Relaxed structures: P63/mmc Cr2AlC(10-10) on P63/mmc LaSeF(10-10)

3 cells of Cr2AlC(10-10) on 3 of LaSeF(10-10), with [1-210] along [0001]; the film is strained by +0.1% and −3.3% in the plane and +1.5% along its normal. The learned potential PET-MAD placed the film on the substrate, for up to three pairs of terminations. DFT then relaxed up to 6 Å on each side of the interface, with the rest of the substrate held and the rest of the film rigid, and the same atoms of each slab alone.

The interface (30 Al, 30 C, 60 Cr, 30 F, 30 La and 30 Se atoms), relaxed in r2SCAN+rVV10:
210
Lattice="0 8.193 0 -12.6161 0 0 0 0 48" pbc="T T F"
F -8.41 2.047 7.284
F -4.205 2.047 7.284
F 0 2.047 7.284
La -10.514 2.048 8.496
La -6.308 2.048 8.496
La -2.103 2.048 8.496
Se -8.41 4.127 9.652
Se -4.205 4.127 9.652
Se 0 4.127 9.652
Se -8.41 8.161 9.652
Se -4.205 8.161 9.652
Se 0 8.161 9.652
La -10.514 6.142 10.846
La -6.309 6.142 10.846
La -2.103 6.142 10.846
F -10.512 2.046 10.855
F -6.306 2.046 10.855
F -2.101 2.046 10.855
La -12.615 2.049 12.063
La -8.409 2.049 12.063
La -4.204 2.049 12.063
F -8.41 6.142 12.088
F -4.204 6.142 12.088
F 0.001 6.142 12.088
Se -10.517 4.101 13.287
Se -6.311 4.101 13.287
Se -2.106 4.101 13.287
Se -10.517 8.185 13.286
Se -6.312 8.185 13.286
Se -2.106 8.185 13.286
F -8.411 2.048 14.501
F -4.205 2.048 14.501
F 0 2.048 14.501
La -8.411 6.145 14.501
La -4.205 6.145 14.501
La 0 6.145 14.501
La -10.513 2.048 15.715
La -6.308 2.048 15.715
La -2.103 2.048 15.715
F -10.513 6.145 15.715
F -6.308 6.145 15.715
F -2.103 6.145 15.715
Se -8.411 0 16.929
Se -4.205 0 16.929
Se 0 0 16.929
Se -8.411 4.096 16.929
Se -4.205 4.096 16.929
Se 0 4.096 16.929
F -10.513 2.048 18.142
F -6.308 2.048 18.142
F -2.103 2.048 18.142
La -10.513 6.145 18.142
La -6.308 6.145 18.142
La -2.103 6.145 18.142
La -8.411 2.048 19.357
La -4.205 2.048 19.357
La 0 2.048 19.357
F -8.411 6.145 19.357
F -4.205 6.145 19.357
F 0 6.145 19.357
Se -10.513 0.019 20.571
Se -6.312 0.003 20.573
Se -2.099 0.003 20.572
Se -10.513 4.106 20.569
Se -6.29 4.097 20.594
Se -2.12 4.097 20.594
F -4.205 1.898 21.797
F -8.404 2.073 21.772
F -0.005 2.073 21.772
La -4.205 6.11 21.791
La -8.402 6.175 21.782
La -0.007 6.175 21.782
La -10.513 2.086 22.973
La -6.295 2.079 23.028
La -2.115 2.079 23.028
F -10.513 6.172 22.974
F -6.276 6.261 23.027
F -2.134 6.262 23.026
Se -4.205 4.016 24.078
Se -12.584 0.09 24.217
Se -8.441 0.09 24.217
Se -12.611 4.098 24.207
Se -8.414 4.098 24.208
Se -4.205 0.279 24.685
La -10.513 6.193 25.348
La -6.54 6.198 25.393
La -1.869 6.197 25.391
F -4.204 5.928 26.104
F -12.456 6.199 26.598
F -8.569 6.2 26.599
Al -4.202 0.478 27.446
Al -4.202 3.195 27.732
Al -4.202 5.928 27.882
Cr -6.215 1.828 28.752
Cr -2.188 1.828 28.752
Cr -6.192 4.546 28.834
Cr -2.211 4.546 28.834
Cr -6.179 7.318 28.82
Cr -2.224 7.319 28.819
C -0.982 3.189 29.249
C -7.415 0.469 29.261
C -0.987 0.47 29.26
C -7.42 3.189 29.25
C -7.37 5.934 29.291
C -1.033 5.935 29.291
Cr -8.354 1.83 30.224
Al -4.202 1.813 30.212
Cr -0.05 1.831 30.223
Cr -8.35 4.566 30.232
Cr -0.053 4.566 30.232
Cr -8.348 7.292 30.233
Cr -0.055 7.293 30.233
Al -4.202 4.553 30.317
Al -4.202 7.304 30.302
Al -10.509 0.465 30.866
Al -10.509 3.199 30.867
Al -10.509 5.929 30.86
Cr -6.281 0.469 31.073
Cr -2.122 0.469 31.073
Cr -6.283 3.194 31.071
Cr -2.119 3.194 31.07
Cr -6.28 5.927 31.1
Cr -2.123 5.927 31.1
C -7.39 1.831 31.861
C -1.012 1.831 31.861
C -7.39 4.559 31.866
C -1.012 4.559 31.865
C -7.39 7.296 31.866
C -1.013 7.296 31.866
Cr -12.562 0.468 32.71
Cr -8.456 0.467 32.711
Al -4.202 0.474 32.677
Cr -12.562 3.195 32.707
Cr -8.456 3.194 32.707
Al -4.202 3.184 32.674
Cr -12.561 5.928 32.709
Cr -8.458 5.928 32.71
Al -4.202 5.93 32.696
Al -10.51 1.831 33.483
Cr -6.284 1.831 33.496
Cr -2.119 1.83 33.495
Al -10.509 4.561 33.483
Cr -6.282 4.562 33.497
Cr -2.121 4.562 33.496
Al -10.509 7.295 33.483
Cr -6.283 7.293 33.497
Cr -2.12 7.293 33.496
C -7.356 0.465 34.327
C -1.048 0.465 34.327
C -7.356 3.196 34.327
C -1.048 3.196 34.327
C -7.356 5.927 34.327
C -1.048 5.927 34.327
Cr -12.587 1.834 35.142
Cr -8.433 1.828 35.145
Al -4.2 1.836 35.123
Cr -12.587 4.565 35.142
Cr -8.433 4.559 35.145
Al -4.2 4.567 35.123
Cr -12.587 7.296 35.142
Cr -8.433 7.29 35.145
Al -4.2 7.298 35.123
Cr -6.252 0.468 35.927
Cr -2.152 0.463 35.927
Cr -6.252 3.199 35.927
Cr -2.152 3.194 35.927
Cr -6.252 5.93 35.927
Cr -2.152 5.925 35.927
Al -10.506 0.468 35.958
Al -10.506 3.199 35.958
Al -10.506 5.93 35.958
C -7.323 1.833 36.771
C -1.081 1.83 36.773
C -7.323 4.564 36.771
C -1.081 4.561 36.773
C -7.323 7.295 36.771
C -1.081 7.292 36.773
Cr -12.608 0.465 37.602
Cr -8.406 0.469 37.608
Cr -12.608 3.196 37.602
Cr -8.406 3.2 37.608
Cr -12.608 5.927 37.602
Cr -8.406 5.931 37.608
Al -4.2 0.471 37.694
Al -4.2 3.202 37.694
Al -4.2 5.933 37.694
Al -10.502 1.835 38.357
Cr -6.314 1.834 38.367
Cr -2.085 1.831 38.37
Al -10.502 4.566 38.357
Cr -6.314 4.565 38.367
Cr -2.085 4.562 38.37
Al -10.502 7.296 38.357
Cr -6.314 7.296 38.367
Cr -2.085 7.293 38.37
C -7.248 0.468 39.342
C -1.143 0.467 39.34
C -7.248 3.199 39.342
C -1.143 3.198 39.34
C -7.248 5.93 39.342
C -1.143 5.929 39.34
Cr -12.54 1.832 39.802
Cr -8.469 1.834 39.804
Cr -12.54 4.563 39.802
Cr -8.469 4.565 39.804
Cr -12.54 7.294 39.802
Cr -8.469 7.296 39.804
Al -10.505 0.469 40.726
Al -10.505 3.2 40.726
Al -10.505 5.931 40.726

The strained slab of P63/mmc Cr2AlC(10-10) alone (30 Al, 30 C and 60 Cr atoms), relaxed in r2SCAN+rVV10:
120
Lattice="0 8.193 0 -12.6161 0 0 0 0 25.92" pbc="T T F"
Al -4.203 0.464 6.445
Al -4.203 3.195 6.445
Al -4.203 5.926 6.445
Cr -6.213 1.83 7.446
Cr -2.193 1.83 7.446
Cr -6.213 4.561 7.446
Cr -2.193 4.561 7.446
Cr -6.213 7.292 7.446
Cr -2.193 7.292 7.446
C -7.427 0.464 7.906
C -0.979 0.464 7.905
C -7.427 3.195 7.906
C -0.979 3.195 7.905
C -7.427 5.926 7.906
C -0.979 5.926 7.905
Cr -8.364 1.83 8.875
Al -4.203 1.829 8.922
Cr -0.041 1.83 8.874
Cr -8.364 4.561 8.875
Al -4.203 4.561 8.922
Cr -0.041 4.561 8.874
Cr -8.364 7.292 8.875
Al -4.203 7.292 8.922
Cr -0.041 7.292 8.874
Al -10.511 0.464 9.521
Al -10.511 3.195 9.521
Al -10.511 5.926 9.521
Cr -6.289 0.464 9.707
Cr -2.117 0.464 9.707
Cr -6.289 3.195 9.707
Cr -2.117 3.195 9.707
Cr -6.289 5.926 9.707
Cr -2.117 5.926 9.707
C -7.396 1.83 10.503
C -1.01 1.83 10.502
C -7.396 4.561 10.503
C -1.01 4.561 10.502
C -7.396 7.292 10.503
C -1.01 7.292 10.502
Cr -12.564 0.464 11.349
Cr -8.458 0.464 11.349
Al -4.203 0.465 11.32
Cr -12.564 3.195 11.349
Cr -8.458 3.195 11.349
Al -4.203 3.196 11.32
Cr -12.564 5.926 11.349
Cr -8.458 5.926 11.349
Al -4.203 5.927 11.32
Al -10.511 1.83 12.125
Cr -6.284 1.83 12.133
Cr -2.121 1.829 12.132
Al -10.511 4.561 12.125
Cr -6.284 4.561 12.133
Cr -2.121 4.561 12.132
Al -10.511 7.292 12.125
Cr -6.284 7.292 12.133
Cr -2.121 7.292 12.132
C -7.357 0.464 12.966
C -1.049 0.464 12.966
C -7.357 3.195 12.966
C -1.049 3.195 12.966
C -7.357 5.926 12.966
C -1.049 5.926 12.966
Cr -12.589 1.832 13.782
Cr -8.434 1.827 13.784
Al -4.201 1.834 13.762
Cr -12.589 4.563 13.782
Cr -8.434 4.558 13.784
Al -4.201 4.565 13.762
Cr -12.589 7.294 13.782
Cr -8.434 7.289 13.784
Al -4.201 7.296 13.762
Al -10.508 0.467 14.597
Cr -6.253 0.466 14.567
Cr -2.154 0.462 14.566
Al -10.508 3.198 14.597
Cr -6.253 3.197 14.567
Cr -2.154 3.193 14.566
Al -10.508 5.929 14.597
Cr -6.253 5.928 14.567
Cr -2.154 5.924 14.566
C -7.325 1.832 15.411
C -1.082 1.828 15.412
C -7.325 4.563 15.411
C -1.082 4.559 15.412
C -7.325 7.294 15.411
C -1.082 7.29 15.412
Cr -12.609 0.464 16.241
Cr -8.407 0.467 16.248
Cr -12.609 3.195 16.241
Cr -8.407 3.198 16.248
Cr -12.609 5.926 16.241
Cr -8.407 5.929 16.248
Al -4.201 0.47 16.333
Al -4.201 3.201 16.333
Al -4.201 5.932 16.333
Al -10.504 1.833 16.997
Cr -6.316 1.833 17.006
Cr -2.086 1.83 17.009
Al -10.504 4.564 16.997
Cr -6.316 4.564 17.006
Cr -2.086 4.561 17.009
Al -10.504 7.295 16.997
Cr -6.316 7.295 17.006
Cr -2.086 7.292 17.009
C -7.25 0.467 17.982
C -1.144 0.466 17.98
C -7.25 3.198 17.982
C -1.144 3.197 17.98
C -7.25 5.929 17.982
C -1.144 5.928 17.98
Cr -12.541 1.831 18.441
Cr -8.47 1.833 18.443
Cr -12.541 4.562 18.441
Cr -8.47 4.564 18.443
Cr -12.541 7.293 18.441
Cr -8.47 7.295 18.443
Al -10.506 0.468 19.365
Al -10.506 3.199 19.365
Al -10.506 5.93 19.365
